Relaxed structures: P63mc AlN(0001)A on R-3m B6As(0001)

4 cells of AlN(0001)A on 1 of B6As(0001), with [2-1-10] along [11-20]; the film is strained by −1.2% and −1.2% in the plane and +0.7% along its normal. The learned potential PET-MAD placed the film on the substrate, for up to three pairs of terminations. DFT then relaxed up to 6 Å on each side of the interface, with the rest of the substrate held and the rest of the film rigid, and the same atoms of each slab alone.

The interface (36 Al, 10 As, 60 B and 36 N atoms), relaxed in r2SCAN+rVV10:
142
Lattice="6.13 0 0 -3.065 5.3088 0 0 0 56" pbc="T T F"
B 0 0.933 7.423
B -2.26 4.849 7.418
B 2.264 4.848 7.422
As 3.064 1.768 7.455
B 1.479 0.855 8.313
B 4.652 0.855 8.314
B 3.068 3.601 8.308
B -0.001 1.635 8.971
B -1.648 4.491 8.963
B 1.65 4.491 8.966
As 0.001 3.541 9.456
B 0.955 0.548 10.027
B 5.174 0.55 10.028
B 3.067 4.204 10.023
B 2.111 1.218 11.179
B 4.018 1.218 11.179
B 3.065 2.868 11.177
As 0 3.538 11.841
B 3.065 0.173 12.251
B 1.682 2.568 12.251
B 4.448 2.568 12.251
B 1.682 0.971 12.915
B 4.448 0.971 12.915
B 3.065 3.366 12.915
As 0 0 13.369
B 3.065 0.673 13.992
B 2.116 2.318 13.992
B 4.015 2.318 13.992
B -0.949 2.991 15.134
B 0.949 2.991 15.134
B 0 4.636 15.134
As 0 0 15.757
B 0 1.942 16.211
B -1.383 4.338 16.211
B 1.383 4.338 16.211
B -1.383 2.741 16.875
B 1.383 2.741 16.875
B 0 5.136 16.875
As 3.065 1.77 17.329
B 0 2.443 17.952
B -0.949 4.087 17.952
B 0.95 4.087 17.952
B 0 1.096 19.094
B -2.115 4.761 19.094
B 2.115 4.761 19.094
As 3.065 1.77 19.717
B 1.383 0.798 20.171
B 4.747 0.798 20.171
B 3.065 3.712 20.171
B 0 1.597 20.835
B -1.682 4.51 20.835
B 1.682 4.51 20.835
As 0.005 3.542 21.296
B 0.944 0.545 21.92
B 5.181 0.538 21.903
B 3.057 4.218 21.905
B 3.994 1.208 23.024
B 3.046 2.851 23.03
B 2.104 1.214 23.071
As 0.014 3.545 23.684
B 4.458 2.569 24.009
B 3.078 0.169 24.16
B 1.684 2.577 24.162
B 4.529 0.942 24.742
B 3.082 3.444 24.748
B 1.691 0.975 24.813
As 0.053 0.027 25.471
B 4.117 2.372 25.724
B 3.101 0.778 25.837
B 2.217 2.297 25.849
N -1.016 2.946 26.488
Al 3.279 0.178 28.02
Al 1.784 2.758 28.007
Al 0.218 0.132 28.076
Al -1.24 2.831 28.276
N 1.739 4.548 28.631
N 0.285 1.876 28.742
N 3.326 1.927 28.743
N -1.302 4.628 28.742
Al 0.263 1.9 30.624
Al 3.307 1.915 30.614
Al -1.292 4.595 30.625
Al 1.762 4.561 30.57
N 0.224 0.135 31.223
N 3.315 0.147 31.223
N -1.278 2.807 31.208
N 1.78 2.804 31.224
Al 0.244 0.146 33.113
Al 3.309 0.146 33.113
Al -1.289 2.8 33.113
Al 1.776 2.8 33.113
N 0.244 1.916 33.721
N 3.309 1.916 33.721
N -1.289 4.57 33.721
N 1.776 4.57 33.721
Al 0.244 1.916 35.615
Al 3.309 1.916 35.615
Al -1.289 4.57 35.615
Al 1.776 4.57 35.615
N 0.244 0.146 36.224
N 3.309 0.146 36.224
N -1.289 2.8 36.224
N 1.776 2.8 36.224
Al 0.244 0.146 38.117
Al 3.309 0.146 38.117
Al -1.289 2.8 38.117
Al 1.776 2.8 38.117
N 0.244 1.916 38.726
N 3.309 1.916 38.726
N -1.289 4.57 38.726
N 1.776 4.57 38.726
Al 0.244 1.916 40.62
Al 3.309 1.916 40.62
Al -1.289 4.57 40.62
Al 1.776 4.57 40.62
N 0.244 0.146 41.228
N 3.309 0.146 41.228
N -1.289 2.8 41.228
N 1.776 2.8 41.228
Al 0.244 0.146 43.122
Al 3.309 0.146 43.122
Al -1.289 2.8 43.122
Al 1.776 2.8 43.122
N 0.244 1.916 43.731
N 3.309 1.916 43.731
N -1.289 4.57 43.731
N 1.776 4.57 43.731
Al 0.266 1.928 45.625
Al 3.284 1.928 45.625
Al 1.776 4.543 45.625
Al -1.29 4.568 45.601
N 0.264 0.134 46.219
N 3.288 0.133 46.216
N -1.29 2.821 46.218
N 1.776 2.8 46.191
Al 0.039 0.264 48.075
Al 3.511 0.261 48.073
Al -1.292 2.563 48.075
Al 1.776 2.799 48.162
N 0.265 1.93 48.63
N 3.283 1.925 48.629
N 1.776 4.541 48.627

The strained slab of P63mc AlN(0001)A alone (36 Al and 36 N atoms), relaxed in r2SCAN+rVV10:
72
Lattice="6.13 0 0 -3.065 5.3088 0 0 0 35.84" pbc="T T F"
N 0.25 3.679 7.031
Al -1.102 2.898 8.111
Al 1.601 2.898 8.111
Al 0.249 5.239 8.111
N 3.315 1.909 8.489
Al 0.249 0.139 8.779
N 0.249 1.893 8.988
N -1.297 4.571 8.988
N 1.795 4.571 8.988
Al 3.314 1.909 10.611
Al 0.249 1.935 10.845
Al -1.261 4.551 10.845
Al 1.76 4.551 10.845
N 0.249 0.14 11.406
N 3.314 0.172 11.392
N -1.311 2.778 11.392
N 1.809 2.778 11.392
Al 0.25 0.14 13.291
Al 3.315 0.14 13.291
Al -1.283 2.794 13.291
Al 1.782 2.794 13.291
N 0.249 1.909 13.899
N 3.314 1.909 13.899
N -1.283 4.564 13.899
N 1.782 4.564 13.899
Al 0.25 1.909 15.793
Al 3.315 1.909 15.793
Al -1.283 4.564 15.793
Al 1.782 4.564 15.793
N 0.249 0.14 16.402
N 3.314 0.14 16.402
N -1.283 2.794 16.402
N 1.782 2.794 16.402
Al 0.25 0.14 18.296
Al 3.315 0.14 18.296
Al -1.283 2.794 18.296
Al 1.782 2.794 18.296
N 0.249 1.909 18.904
N 3.314 1.909 18.904
N -1.283 4.564 18.904
N 1.782 4.564 18.904
Al 0.25 1.909 20.798
Al 3.315 1.909 20.798
Al -1.283 4.564 20.798
Al 1.782 4.564 20.798
N 0.249 0.14 21.406
N 3.314 0.14 21.406
N -1.283 2.794 21.406
N 1.782 2.794 21.406
Al 0.25 0.14 23.3
Al 3.315 0.14 23.3
Al -1.283 2.794 23.3
Al 1.782 2.794 23.3
N 0.249 1.909 23.909
N 3.314 1.909 23.909
N -1.283 4.564 23.909
N 1.782 4.564 23.909
Al 0.271 1.922 25.803
Al 3.29 1.921 25.804
Al 1.782 4.537 25.803
Al -1.284 4.562 25.779
N 0.269 0.128 26.397
N 3.293 0.126 26.394
N -1.284 2.815 26.396
N 1.782 2.794 26.369
Al 0.044 0.258 28.253
Al 3.517 0.254 28.251
Al -1.286 2.557 28.253
Al 1.781 2.793 28.34
N 0.271 1.924 28.809
N 3.288 1.919 28.807
N 1.782 4.535 28.805

The strained slab of P63mc AlN(0001)A alone (36 Al and 36 N atoms), relaxed in r2SCAN+rVV10:
72
Lattice="6.13 0 0 -3.065 5.3088 0 0 0 34.56" pbc="T T F"
Al 1.308 0.972 6.686
Al -0.26 3.692 6.683
Al 2.878 3.694 6.686
N 2.83 0.124 6.944
N 5.916 0.126 6.944
N 1.309 2.785 6.92
N 4.374 2.8 6.944
Al 2.88 0.153 8.795
Al 5.868 0.153 8.794
Al 4.374 2.741 8.795
Al 1.309 2.785 8.909
N 1.309 1.014 9.431
N -0.225 3.671 9.432
N 2.843 3.671 9.431
N 4.374 1.016 9.486
Al 1.31 1.011 11.332
Al 4.375 1.015 11.346
Al -0.227 3.672 11.332
Al 2.846 3.672 11.332
N 2.842 0.131 11.95
N 5.907 0.131 11.95
N 1.31 2.785 11.95
N 4.375 2.785 11.95
Al 2.842 0.131 13.844
Al 5.907 0.131 13.844
Al 1.31 2.785 13.844
Al 4.375 2.785 13.844
N 1.31 1.016 14.453
N 4.375 1.016 14.453
N -0.223 3.67 14.453
N 2.842 3.67 14.453
Al 1.31 1.015 16.347
Al 4.375 1.015 16.347
Al -0.223 3.67 16.347
Al 2.842 3.67 16.347
N 2.842 0.131 16.955
N 5.907 0.131 16.955
N 1.31 2.785 16.955
N 4.375 2.785 16.955
Al 2.842 0.131 18.849
Al 5.907 0.131 18.849
Al 1.31 2.785 18.849
Al 4.375 2.785 18.849
N 1.31 1.016 19.457
N 4.375 1.016 19.457
N -0.223 3.67 19.457
N 2.842 3.67 19.457
Al 1.31 1.015 21.351
Al 4.375 1.015 21.351
Al -0.223 3.67 21.351
Al 2.842 3.67 21.351
N 2.842 0.131 21.96
N 5.907 0.131 21.96
N 1.31 2.785 21.96
N 4.375 2.785 21.96
Al 1.309 2.784 23.832
Al 2.856 0.138 23.852
Al 5.893 0.137 23.853
Al 4.374 2.767 23.853
N 1.31 1.005 24.406
N -0.232 3.674 24.405
N 2.851 3.673 24.405
N 4.374 1.014 24.609
Al 1.31 1.11 26.267
Al -0.14 3.621 26.266
Al 2.76 3.619 26.267
Al 4.375 1.013 26.636
N 1.309 2.784 26.809
N 2.739 0.07 27.038
N 6.011 0.069 27.039
N 4.376 2.901 27.039
Al -1.755 4.552 27.891
